Relaxed surfaces of K3Tl3Bi2 (Cmcm)

Miller indices refer to the conventional cell with roughly a = 11.9 Å, b = 9.9 Å, c = 11.2 Å. A slab's termination, or an adsorbate's site, needn't be the most stable one. Unless it was free, the lattice is the bulk crystal's, which may come from another functional.

A (111) slab (8 Bi, 12 K and 12 Tl atoms), relaxed in r2SCAN:
32
Lattice="7.8369 0 0 1.3212 13.285 0 0 0 27.095" pbc="T T F"
K 2.06 4.967 8.185
Tl 4.196 2.312 8.522
K 5.724 7.809 8.946
Tl 8.057 10.739 9.042
K 0.888 0.776 9.098
Bi 6.613 4.06 9.142
Bi 3.35 10.601 9.203
Tl 2.214 7.924 10.019
Tl 4.507 5.096 11.156
Tl 6.247 1.968 11.446
Bi 3.174 2.352 11.496
Bi 7.72 8.963 11.687
K 5.721 12.076 11.789
Tl 2.177 10.968 12.032
K 0.737 5.304 12.201
K 4.351 7.994 13.164
K 0.844 0.609 13.931
K 4.457 3.299 14.894
Tl 4.339 10.92 15.063
K 8.632 9.812 15.306
Bi 6.632 12.925 15.408
Bi 2.02 6.251 15.599
Tl 6.784 6.635 15.649
Tl 0.688 3.507 15.939
Tl 2.98 0.679 17.076
Bi 3.166 11.287 17.892
Bi 6.418 4.543 17.952
K 4.307 7.827 17.997
K 7.307 0.794 18.149
Tl 6.295 11.149 18.053
Tl 0.998 6.291 18.573
K 3.135 3.636 18.91

A (101) slab (12 Bi, 18 K and 18 Tl atoms), relaxed in r2SCAN:
48
Lattice="10.1058 0 0 0 16.1357 0 0 0 26.627" pbc="T T F"
Bi 7.894 6.356 7.845
Bi 7.265 14.424 7.845
Tl 8.835 3.488 8.014
Tl 6.323 11.556 8.014
Tl 5.638 4.677 9.073
Tl 9.521 12.745 9.073
K 5.174 0.899 9.271
K 1.862 4.454 9.34
K 9.985 8.967 9.271
K 3.191 12.521 9.34
K 9.712 0.39 9.599
K 5.447 8.458 9.599
Tl 8.512 5.902 10.803
Tl 6.646 13.97 10.803
Bi 7.576 3.011 10.858
Bi 7.583 11.079 10.858
Bi 2.44 1.72 11.673
Bi 2.613 9.788 11.673
Tl 1.706 6.856 11.99
Tl 3.347 14.923 11.99
K 5.061 4.394 13.099
K 10.098 12.462 13.099
Tl 0.283 0.154 13.313
K 6.743 0.154 13.313
Tl 4.77 8.221 13.313
K 8.416 8.221 13.313
K 10.098 3.981 13.528
K 5.061 12.049 13.528
Tl 3.347 1.52 14.637
Tl 1.706 9.587 14.637
Bi 2.613 6.655 14.954
Bi 2.44 14.723 14.954
Tl 6.646 2.473 15.824
Bi 7.583 5.364 15.769
Tl 8.512 10.541 15.824
Bi 7.576 13.432 15.769
K 5.447 7.985 17.028
K 9.712 16.053 17.028
K 3.191 3.922 17.287
K 1.862 11.989 17.287
K 9.985 7.476 17.356
K 5.174 15.544 17.356
Tl 9.521 3.698 17.554
Tl 5.638 11.766 17.554
Tl 6.323 4.887 18.613
Tl 8.835 12.955 18.613
Bi 7.265 2.019 18.782
Bi 7.894 10.087 18.782
